Relaxed surfaces of BaReO3 (P63/mmc)

Miller indices refer to the conventional cell with roughly a = 5.8 Å, c = 13.9 Å. A slab's termination, or an adsorbate's site, needn't be the most stable one. Unless it was free, the lattice is the bulk crystal's, which may come from another functional.

A (11-22) slab (24 Ba, 72 O and 24 Re atoms), relaxed in r2SCAN:
120
Lattice="10.0262 0 0 0 15.1969 0 0 0 28.2983" pbc="T T F"
O 8.39 5.975 8.082
O 5.306 6.439 8.056
O 7.04 14.122 8.08
Re 6.693 5.568 8.687
O 7.52 1.456 9.02
O 7.273 8.867 9.085
Ba 1.32 6.038 9.317
Ba 3.377 13.904 9.415
O 9.494 10.577 9.511
Re 6.629 14.929 9.525
O 6.242 4.029 9.676
Re 8.014 7.128 9.835
O 3.987 11.38 9.811
O 0.898 3.654 9.972
Ba 4.845 8.522 9.959
O 5.173 1.046 10.075
Ba 9.936 1.141 10.175
Re 8.258 9.794 10.443
O 0.959 13.534 10.538
O 5.792 13.481 10.541
Re 6.733 2.26 10.623
O 3.759 5.769 10.559
O 9.177 5.878 10.839
Ba 3.373 3.147 11.014
Ba 1.635 10.827 10.991
O 6.581 10.666 11.051
O 8.359 3.159 11.199
O 7.331 0.504 11.357
O 2.358 8.044 11.376
Re 4.983 11.839 11.416
O 2.436 0.516 11.454
O 7.618 8.146 11.491
Re 9.951 4.218 11.621
O 3.386 13.004 11.922
Ba 8.341 13.117 11.952
O 1.498 5.342 12.065
Ba 6.533 5.435 12.143
O 9.125 10.355 12.233
Re 3.169 6.374 12.285
O 4.099 10.302 12.309
Re 1.658 14.015 12.296
O 5.783 2.751 12.419
O 0.783 2.662 12.498
O 4.823 7.553 12.618
O 0.036 15.163 12.744
Ba 5.007 15.154 12.83
Ba 9.903 7.503 12.907
Re 3.224 8.713 13.175
O 0.793 12.408 13.213
O 5.876 12.422 13.211
Re 1.658 1.098 13.322
O 4.051 4.801 13.314
O 9.089 4.755 13.411
Ba 6.592 9.549 13.585
O 1.556 9.748 13.593
Ba 8.319 1.951 13.736
O 3.325 2.11 13.738
O 2.422 7.089 14.106
Re 9.947 10.788 14.084
O 2.465 14.613 14.15
Re 4.934 3.183 14.221
O 7.435 6.882 14.199
O 7.478 14.555 14.155
O 8.338 11.861 14.566
Ba 3.306 12.021 14.569
O 6.569 4.223 14.712
Ba 1.579 4.422 14.72
O 4.076 9.216 14.894
O 9.064 9.171 14.991
Re 6.671 12.874 14.983
O 0.863 1.55 15.093
O 5.806 1.563 15.092
Re 8.237 5.259 15.13
Ba 4.89 6.468 15.398
Ba 10.02 14.015 15.474
O 5.049 14.005 15.561
O 9.836 6.418 15.687
O 5.796 11.309 15.807
O 0.77 11.22 15.886
O 9.112 3.67 15.996
Re 8.182 7.597 16.021
Re 6.672 15.153 16.008
O 4.112 3.617 16.072
Ba 1.52 8.537 16.162
O 6.512 8.629 16.24
Ba 3.328 0.854 16.353
O 8.4 0.967 16.382
Re 4.938 9.754 16.684
O 2.606 5.826 16.814
Re 9.996 2.132 16.889
O 7.372 5.927 16.93
O 2.317 13.467 16.947
O 7.449 13.456 16.851
O 3.346 10.813 17.106
Ba 6.648 3.145 17.314
O 1.568 3.306 17.255
Ba 8.386 10.825 17.291
O 4.164 8.093 17.466
O 8.772 8.202 17.747
Re 1.72 11.711 17.682
O 5.973 0.438 17.767
O 0.779 0.49 17.764
Re 3.245 4.177 17.862
Ba 4.923 12.83 18.13
O 0.16 12.925 18.231
Ba 9.858 5.45 18.347
O 5.91 10.317 18.333
O 9 2.591 18.493
Re 3.001 6.843 18.47
O 1.229 9.942 18.629
O 4.48 3.394 18.794
Re 1.617 14.24 18.78
Ba 8.391 0.067 18.89
Ba 6.332 7.934 18.988
O 2.26 5.104 19.22
O 2.508 12.515 19.285
Re 1.68 8.404 19.618
O 3.378 7.997 20.223
O 2.031 15.047 20.222
O 0.294 7.533 20.251

A (10-11) slab (18 Ba, 54 O and 18 Re atoms, net moment 0.9 μB), relaxed in r2SCAN with the first 30 atoms held:
90
Lattice="5.7886 0 0 2.8943 14.9188 0 0 0 29.2465" pbc="T T F"
O 5.789 13.747 12.622
Ba 2.894 13.91 12.69
Re 2.894 4.933 13.036
Ba 5.789 10.874 13.381
O 2.894 11.037 13.45
Ba 5.789 3.134 14.168
O 2.894 3.303 14.218
O 1.456 5.725 14.2
O 4.333 5.725 14.2
Ba 2.894 8.241 14.216
O 1.512 0.769 14.251
O 4.277 0.769 14.251
O 5.789 8.216 14.286
Re 5.789 14.224 14.577
O 4.333 12.9 14.996
O 7.244 12.9 14.996
Re 2.894 1.696 15.43
Re 5.789 6.484 15.364
Re 2.894 11.55 15.397
O 4.333 10.199 15.797
O 7.244 10.199 15.797
Re 5.789 8.875 16.216
O 4.406 7.411 16.542
O 7.171 7.411 16.542
O 5.789 14.883 16.507
O 1.439 2.456 16.593
O 4.35 2.456 16.593
O 5.789 4.877 16.575
Ba 2.894 5.047 16.625
Ba 2.894 14.858 16.577
O 5.789 0.239 8.004
Ba 2.894 0.528 8.139
O 5.789 12.628 8.748
Ba 2.894 12.668 8.773
Re 5.789 6.564 8.903
O 1.566 7.461 9.222
O 4.222 7.461 9.222
O 5.789 4.758 9.258
O 1.453 2.346 9.535
O 4.336 2.346 9.535
O 2.894 9.989 9.509
Ba 2.894 4.619 9.563
Ba 5.789 10.03 9.552
Re 5.789 0.946 9.819
O 4.353 14.544 10.279
O 7.225 14.544 10.279
Re 2.894 8.206 10.521
Re 5.789 3.288 10.653
Re 5.789 13.197 10.68
O 4.344 11.865 11.083
O 7.234 11.865 11.083
Re 2.894 10.548 11.488
O 2.894 6.55 11.729
O 4.289 9.084 11.741
O 7.288 9.084 11.741
O 5.789 1.642 11.805
O 1.453 4.139 11.812
O 4.336 4.139 11.812
Ba 2.894 1.584 11.916
Ba 5.789 6.745 12.094
O 2.894 12.035 17.363
Ba 5.789 12.226 17.457
Re 5.789 3.262 17.755
Ba 2.894 9.298 18.135
O 5.789 9.351 18.108
O 5.789 1.629 18.943
O 1.422 4.08 18.922
O 4.366 4.08 18.922
Ba 2.894 1.501 18.981
O 2.894 6.606 18.973
Ba 5.789 6.629 19.015
O 4.252 13.967 18.96
O 7.325 13.967 18.96
Re 2.894 12.503 19.391
O 4.401 11.246 19.796
O 7.176 11.246 19.796
Re 2.894 4.848 20.108
Re 5.789 0.013 20.206
Re 5.789 9.895 20.212
O 4.35 8.604 20.563
O 7.227 8.604 20.563
Re 2.894 7.313 20.785
O 1.392 0.73 21.145
O 4.397 0.73 21.145
O 2.894 3.353 21.132
O 1.515 5.797 21.109
O 4.274 5.797 21.109
Ba 5.789 3.331 21.306
O 2.894 13.239 21.27
Ba 5.789 13.331 21.287

A (10-10) slab (18 Ba, 54 O and 18 Re atoms), relaxed in r2SCAN:
90
Lattice="5.7886 0 0 0 14.0513 0 0 0 30.8393" pbc="T T F"
O 2.894 10.611 7.919
Ba 0 10.958 7.935
Re 0 7.194 8.464
O 1.557 8.13 8.468
O 4.232 8.13 8.468
O 1.516 12.85 8.875
O 4.273 12.85 8.875
O 0 5.57 9.33
Re 2.894 9.276 9.424
Re 2.894 11.799 9.536
Ba 2.894 1.138 9.588
Ba 2.894 5.55 9.688
O 0 1.153 9.764
O 1.501 10.456 10.313
O 4.288 10.456 10.313
O 1.462 3.466 10.537
O 4.326 3.466 10.537
O 2.894 8.102 11.112
Re 0 4.704 11.221
Ba 0 12.838 11.185
Re 0 2.234 11.252
O 2.894 12.867 11.295
Ba 0 8.457 11.386
O 1.458 5.894 11.979
O 4.33 5.894 11.979
O 1.466 1.155 12.115
O 4.323 1.155 12.115
Re 2.894 7.031 12.838
Ba 2.894 3.494 12.943
O 0 3.6 12.895
Ba 2.894 10.568 12.89
Re 2.894 0 12.951
O 0 10.594 12.997
O 1.466 8.174 13.704
O 4.322 8.174 13.704
O 1.456 12.936 13.786
O 4.332 12.936 13.786
O 2.894 5.897 14.52
O 2.894 1.149 14.604
Ba 0 1.333 14.607
Ba 0 5.723 14.552
Re 0 9.287 14.572
Re 0 11.836 14.601
O 1.387 10.542 15.359
O 4.402 10.542 15.359
O 1.508 3.516 15.479
O 4.281 3.516 15.479
Re 2.894 4.81 16.237
O 0 8.175 16.235
Ba 2.894 8.358 16.232
Re 2.894 2.261 16.267
Ba 2.894 12.748 16.287
O 0 12.923 16.319
O 1.428 1.148 17.136
O 4.36 1.148 17.136
O 1.438 5.911 17.052
O 4.35 5.911 17.052
O 2.894 3.569 17.842
Ba 0 3.541 17.948
Re 0 7.025 17.888
Ba 0 10.519 17.896
O 2.894 10.624 17.944
Re 0 0.004 18.001
O 1.429 8.18 18.724
O 4.36 8.18 18.724
O 1.436 12.919 18.859
O 4.352 12.919 18.859
Ba 2.894 1.43 19.453
O 0 5.84 19.543
Re 2.894 9.259 19.587
Re 2.894 11.729 19.617
O 0 1.075 19.727
Ba 2.894 5.812 19.653
O 1.432 10.491 20.302
O 4.356 10.491 20.302
O 1.394 3.429 20.526
O 4.395 3.429 20.526
O 2.894 8.178 21.075
Ba 0 12.576 21.151
Re 0 4.772 21.302
Ba 0 8.162 21.25
Re 0 2.249 21.415
O 2.894 12.596 21.508
O 1.379 5.823 21.962
O 4.41 5.823 21.962
Re 2.894 0.168 22.375
O 1.337 1.104 22.372
O 4.451 1.104 22.372
O 0 3.585 22.919
Ba 2.894 3.931 22.904

A (21-30) slab (36 Ba, 108 O and 36 Re atoms), relaxed in r2SCAN:
180
Lattice="14.0513 0 0 0 15.3153 0 0 0 27.1686" pbc="T T F"
O 10.378 11.794 6.041
O 7.468 13.481 7.135
Ba 3.471 4.96 7.795
Re 10.588 11.98 7.751
Ba 10.889 0.352 7.875
O 3.557 7.755 7.98
O 11.817 13.265 8.198
Re 7.34 14.838 8.414
Ba 5.362 11.922 8.526
O 1.013 4.583 8.641
O 8.27 6.204 8.624
O 10.734 10.318 8.567
Re 8.56 12.655 8.649
O 3.46 2.84 8.701
O 5.913 4.629 8.714
O 12.746 6.171 8.701
Ba 1.148 12.037 8.731
O 3.417 10.197 8.835
O 10.573 2.748 8.935
O 8.204 1.008 9.144
Re 2.164 8.648 9.083
Ba 8.405 8.848 9.194
Ba 12.755 8.811 9.194
O 12.914 1.147 9.26
O 5.727 14.78 9.318
O 1.07 7.156 9.378
Re 4.638 8.597 9.373
O 5.974 7.179 9.559
O 1.183 14.48 9.631
Ba 10.515 5.347 9.744
Re 7.039 5.515 9.765
Re 14.044 5.477 9.777
O 3.521 13.065 9.911
Ba 1.475 2.19 9.975
Ba 5.405 2.331 10.039
O 8.141 3.897 10.112
O 12.949 3.919 10.218
O 6.076 9.962 10.16
O 13.099 11.484 10.199
O 8.357 11.57 10.196
O 1.168 9.761 10.348
Re 9.279 2.23 10.392
Re 11.85 2.218 10.418
O 10.568 0.636 10.593
O 10.672 8.112 10.706
O 3.478 0.461 10.907
Ba 12.822 14.23 10.907
O 4.008 8.571 11.125
Re 2.29 14.207 11.08
Re 4.794 14.221 11.059
O 8.188 6.546 11.172
O 13.149 6.553 11.243
O 1.212 4.924 11.319
O 5.953 12.592 11.293
O 6.001 4.945 11.405
O 1.305 12.494 11.427
Ba 8.415 14.339 11.39
O 10.49 3.302 11.593
Ba 10.685 10.986 11.611
Re 0.113 10.893 11.712
Re 7.084 10.962 11.678
O 3.609 3.282 11.819
Ba 3.596 10.973 11.804
O 8.259 9.347 11.908
O 12.88 1.619 12.038
O 13.027 9.291 11.959
O 8.238 1.647 12.056
O 5.945 0.011 12.298
Ba 1.58 7.601 12.283
Re 9.382 7.695 12.277
Re 11.925 7.678 12.316
O 1.17 15.289 12.294
Ba 5.901 7.581 12.392
O 10.639 6.125 12.591
O 3.591 13.702 12.6
O 10.602 13.63 12.698
O 3.594 5.932 12.779
Re 2.311 4.374 12.88
Ba 8.366 4.371 12.907
Ba 12.825 4.358 12.929
O 13.053 12.013 12.941
Re 4.868 4.375 12.956
O 8.165 12.024 13.011
O 1.163 2.708 13.153
O 5.914 10.346 13.184
O 5.96 2.738 13.3
O 1.312 10.282 13.269
O 10.648 8.841 13.358
Re 0.03 1.07 13.552
Ba 3.577 1.109 13.554
Re 7.056 1.119 13.611
Ba 10.602 1.079 13.61
O 3.622 8.664 13.804
O 8.338 7.222 13.895
O 12.986 14.765 13.863
O 12.939 7.158 13.98
O 8.188 14.796 14.01
O 1.14 5.48 14.152
O 6.027 5.491 14.221
Ba 5.799 13.145 14.234
Re 11.893 13.128 14.206
Ba 1.34 13.133 14.256
Re 9.337 13.129 14.283
O 10.62 11.572 14.383
O 3.577 3.873 14.465
O 10.617 3.801 14.563
O 3.613 11.378 14.573
Re 4.898 9.826 14.848
Ba 12.926 9.923 14.771
O 8.196 2.215 14.87
O 12.971 2.177 14.866
Re 2.356 9.809 14.886
Ba 8.606 9.902 14.88
O 1.212 0.542 15.108
O 5.854 0.569 15.126
O 6 8.212 15.204
O 1.233 8.157 15.256
O 10.634 14.221 15.344
Ba 10.622 6.53 15.359
Re 0.059 6.541 15.486
Ba 3.659 6.517 15.548
Re 7.138 6.611 15.452
O 3.464 14.202 15.571
O 8.33 5.01 15.737
Ba 1.39 3.166 15.773
O 8.237 12.58 15.844
O 13.027 12.559 15.758
O 12.979 4.912 15.871
O 6.122 10.95 15.921
O 11.035 8.931 16.039
O 1.162 10.958 15.992
Re 9.315 3.296 16.083
Re 11.82 3.282 16.104
O 10.503 1.727 16.257
Ba 5.796 3.273 16.254
O 3.645 9.39 16.458
O 3.543 1.553 16.571
Re 4.824 15.286 16.746
O 8.192 7.742 16.816
Re 2.253 15.274 16.771
O 5.923 13.585 16.946
O 1.334 5.934 16.969
O 6.071 6.019 16.964
O 13.101 7.541 17.005
O 1.114 13.607 17.052
Ba 12.43 15.172 17.124
Ba 8.5 15.313 17.187
O 10.546 4.439 17.252
Re 0.013 11.989 17.398
Re 7.018 12.027 17.387
Ba 3.489 12.157 17.42
O 8.206 3.025 17.532
O 12.999 10.324 17.605
O 12.752 2.722 17.847
Re 11.662 8.907 17.791
O 8.096 10.348 17.786
O 5.888 1.042 17.904
O 1.178 1.181 18.02
Ba 1.379 8.656 17.969
Ba 5.728 8.693 17.97
Re 9.188 8.856 18.082
O 3.547 14.756 18.229
O 10.441 7.307 18.33
Ba 8.171 5.467 18.432
O 12.937 12.875 18.45
Re 1.533 4.85 18.516
O 1.244 11.301 18.54
O 5.72 11.333 18.464
O 8.039 12.921 18.522
O 10.485 14.666 18.464
Ba 12.386 5.582 18.637
O 3.708 7.19 18.614
Re 0.314 2.666 18.749
O 4.79 4.242 18.979
O 10.583 9.75 19.183
Ba 3.863 1.836 19.288
Re 3.558 5.525 19.423
Ba 10.496 12.544 19.369
O 0.441 4.022 20.029
O 3.339 5.704 21.133
